Relaxed structures from a DFT study of interstitial Mg in Si (Fd-3m)

They can include metastable forms, forms that only their symmetry keeps from distorting, and reference structures, such as a clean host or a free molecule. Many lattices were held, and may come from another functional. Learned potentials proposed many of the starting structures, and made any amorphous part.

A supercell with the defect (1 Mg and 216 Si atoms, charge +2), relaxed in r2SCAN:
217
Lattice="16.3327 0 0 0 0 16.3327 0 -16.3327 0" pbc="T T T"
Si 6.118 -15.652 0.682
Si 0.698 -15.635 0.697
Si 3.406 -12.926 0.684
Si 8.824 -12.907 0.67
Si 14.309 -12.912 0.698
Si 0.685 -10.204 0.684
Si 6.12 -10.204 0.681
Si 11.567 -10.202 0.682
Si 3.407 -7.491 0.681
Si 8.841 -7.491 0.685
Si 14.292 -7.492 0.682
Si 0.703 -4.787 0.67
Si 6.12 -4.769 0.685
Si 11.55 -4.782 0.7
Si 8.828 -2.061 0.7
Si 3.408 -2.043 0.682
Si 11.485 -15.57 0.765
Si 14.374 -2.126 0.765
Si 4.763 -14.289 2.044
Si 15.661 -14.283 2.049
Si 2.044 -11.566 2.042
Si 7.474 -11.558 2.048
Si 12.928 -11.557 2.044
Si 4.764 -8.847 2.044
Si 10.205 -8.847 2.044
Si 15.655 -8.847 2.044
Si 2.053 -6.136 2.048
Si 7.482 -6.129 2.043
Si 12.931 -6.137 2.045
Si 4.764 -3.406 2.044
Si 2.053 -0.682 2.044
Si 7.473 -0.679 2.045
Si 10.135 -14.22 2.114
Si 15.723 -3.475 2.114
Si 10.198 -3.413 2.052
Si 12.929 -0.682 2.098
Si 8.823 -15.665 3.427
Si 3.405 -15.65 3.407
Si 14.308 -15.635 3.42
Si 0.688 -12.923 3.411
Si 6.12 -12.928 3.406
Si 11.579 -12.907 3.426
Si 3.403 -10.207 3.405
Si 8.844 -10.205 3.406
Si 14.294 -10.205 3.407
Si 0.682 -7.49 3.406
Si 6.122 -7.488 3.406
Si 11.564 -7.491 3.408
Si 3.405 -4.767 3.406
Si 8.837 -4.774 3.412
Si 14.278 -4.788 3.427
Si 11.55 -2.061 3.422
Si 0.703 -2.031 3.426
Si 6.12 -2.046 3.408
Si 2.044 -14.29 4.766
Si 7.474 -14.285 4.775
Si 12.928 -14.289 4.775
Si 4.763 -11.567 4.766
Si 10.201 -11.558 4.775
Si 15.653 -11.566 4.766
Si 2.044 -8.848 4.766
Si 7.483 -8.846 4.766
Si 12.93 -8.847 4.766
Si 4.765 -6.127 4.766
Si 10.206 -6.128 4.767
Si 15.659 -6.136 4.775
Si 2.053 -3.409 4.775
Si 7.482 -3.404 4.768
Si 12.931 -3.406 4.776
Si 4.763 -0.681 4.766
Si 10.204 -0.679 4.777
Si 15.655 -0.683 4.775
Si 6.12 -15.654 6.13
Si 11.567 -15.652 6.132
Si 0.684 -15.649 6.128
Si 3.404 -12.929 6.126
Si 8.844 -12.928 6.129
Si 14.294 -12.926 6.128
Si 0.682 -10.207 6.126
Si 6.123 -10.208 6.126
Si 11.568 -10.204 6.13
Si 3.403 -7.487 6.126
Si 8.844 -7.488 6.127
Si 14.29 -7.491 6.13
Si 0.682 -4.767 6.129
Si 6.122 -4.767 6.127
Si 11.564 -4.769 6.13
Si 3.407 -2.042 6.13
Si 8.841 -2.046 6.13
Si 14.292 -2.043 6.131
Si 4.765 -14.288 7.485
Si 10.205 -14.289 7.487
Si 15.655 -14.288 7.484
Si 2.045 -11.566 7.484
Si 7.484 -11.567 7.487
Si 12.93 -11.567 7.486
Si 4.764 -8.847 7.486
Si 10.205 -8.847 7.486
Si 15.655 -8.846 7.485
Si 2.044 -6.127 7.487
Si 7.483 -6.127 7.485
Si 12.93 -6.127 7.486
Si 4.764 -3.405 7.486
Si 10.205 -3.406 7.486
Si 15.655 -3.405 7.486
Si 2.044 -0.68 7.485
Si 7.483 -0.68 7.486
Si 12.93 -0.681 7.486
Si 3.408 -15.653 8.842
Si 14.292 -15.651 8.84
Si 8.842 -15.65 8.844
Si 0.683 -12.927 8.842
Si 6.124 -12.929 8.846
Si 11.565 -12.926 8.844
Si 3.403 -10.207 8.846
Si 8.845 -10.207 8.846
Si 14.29 -10.203 8.842
Si 0.682 -7.487 8.846
Si 6.123 -7.487 8.847
Si 11.568 -7.491 8.843
Si 3.403 -4.766 8.846
Si 8.844 -4.767 8.844
Si 14.294 -4.769 8.844
Si 0.685 -2.045 8.843
Si 6.12 -2.042 8.843
Si 11.567 -2.043 8.841
Si 2.055 -14.283 10.195
Si 7.484 -14.29 10.205
Si 12.933 -14.288 10.195
Si 4.766 -11.566 10.205
Si 10.207 -11.566 10.205
Si 15.66 -11.556 10.195
Si 2.045 -8.845 10.205
Si 7.484 -8.848 10.206
Si 12.93 -8.847 10.205
Si 4.763 -6.127 10.206
Si 10.201 -6.136 10.197
Si 15.654 -6.127 10.205
Si 2.044 -3.403 10.205
Si 7.474 -3.409 10.197
Si 12.928 -3.405 10.196
Si 4.764 -0.68 10.205
Si 10.206 -0.683 10.197
Si 15.656 -0.678 10.195
Si 0.706 -15.663 11.544
Si 14.281 -12.905 11.544
Si 11.58 -4.787 11.546
Si 8.824 -2.031 11.546
Si 6.122 -15.649 11.565
Si 11.552 -15.635 11.552
Si 3.407 -12.927 11.566
Si 8.839 -12.923 11.562
Si 0.683 -10.203 11.566
Si 6.124 -10.207 11.567
Si 11.565 -10.205 11.565
Si 3.404 -7.487 11.567
Si 8.844 -7.49 11.567
Si 14.294 -7.489 11.565
Si 0.688 -4.772 11.562
Si 6.12 -4.767 11.567
Si 14.309 -2.059 11.551
Si 3.406 -2.045 11.565
Si 4.765 -14.288 12.927
Si 10.2 -14.283 12.922
Si 15.728 -14.216 12.854
Si 2.055 -11.556 12.922
Si 7.483 -11.566 12.929
Si 12.933 -11.556 12.926
Si 4.764 -8.846 12.927
Si 10.205 -8.848 12.927
Si 15.655 -8.845 12.927
Si 2.044 -6.127 12.929
Si 7.474 -6.136 12.924
Si 12.928 -6.136 12.927
Si 10.135 -3.476 12.859
Si 4.763 -3.405 12.927
Si 15.661 -3.411 12.922
Si 2.054 -0.677 12.926
Si 7.474 -0.683 12.927
Si 12.931 -0.679 12.874
Si 14.378 -15.565 14.204
Si 11.485 -2.126 14.208
Si 3.409 -15.651 14.29
Si 8.83 -15.636 14.275
Si 0.705 -12.905 14.302
Si 6.122 -12.926 14.288
Si 11.552 -12.912 14.274
Si 3.408 -10.203 14.292
Si 8.842 -10.205 14.289
Si 14.292 -10.201 14.29
Si 0.685 -7.489 14.288
Si 6.12 -7.491 14.293
Si 11.567 -7.492 14.291
Si 3.405 -4.768 14.288
Si 8.823 -4.788 14.304
Si 14.308 -4.781 14.275
Si 0.698 -2.059 14.274
Si 6.118 -2.043 14.291
Si 2.054 -14.288 15.649
Si 15.656 -11.556 15.649
Si 7.474 -14.289 15.655
Si 12.931 -14.236 15.651
Si 4.764 -11.567 15.652
Si 10.205 -11.557 15.654
Si 2.044 -8.846 15.652
Si 7.483 -8.847 15.652
Si 12.93 -8.847 15.652
Si 4.763 -6.127 15.652
Si 10.204 -6.137 15.651
Si 15.655 -6.136 15.654
Si 12.928 -3.459 15.654
Si 2.053 -3.405 15.654
Si 7.473 -3.406 15.651
Si 4.764 -0.68 15.652
Si 10.152 -0.682 15.653
Mg 12.931 -0.679 15.65
Si 15.708 -0.679 15.651
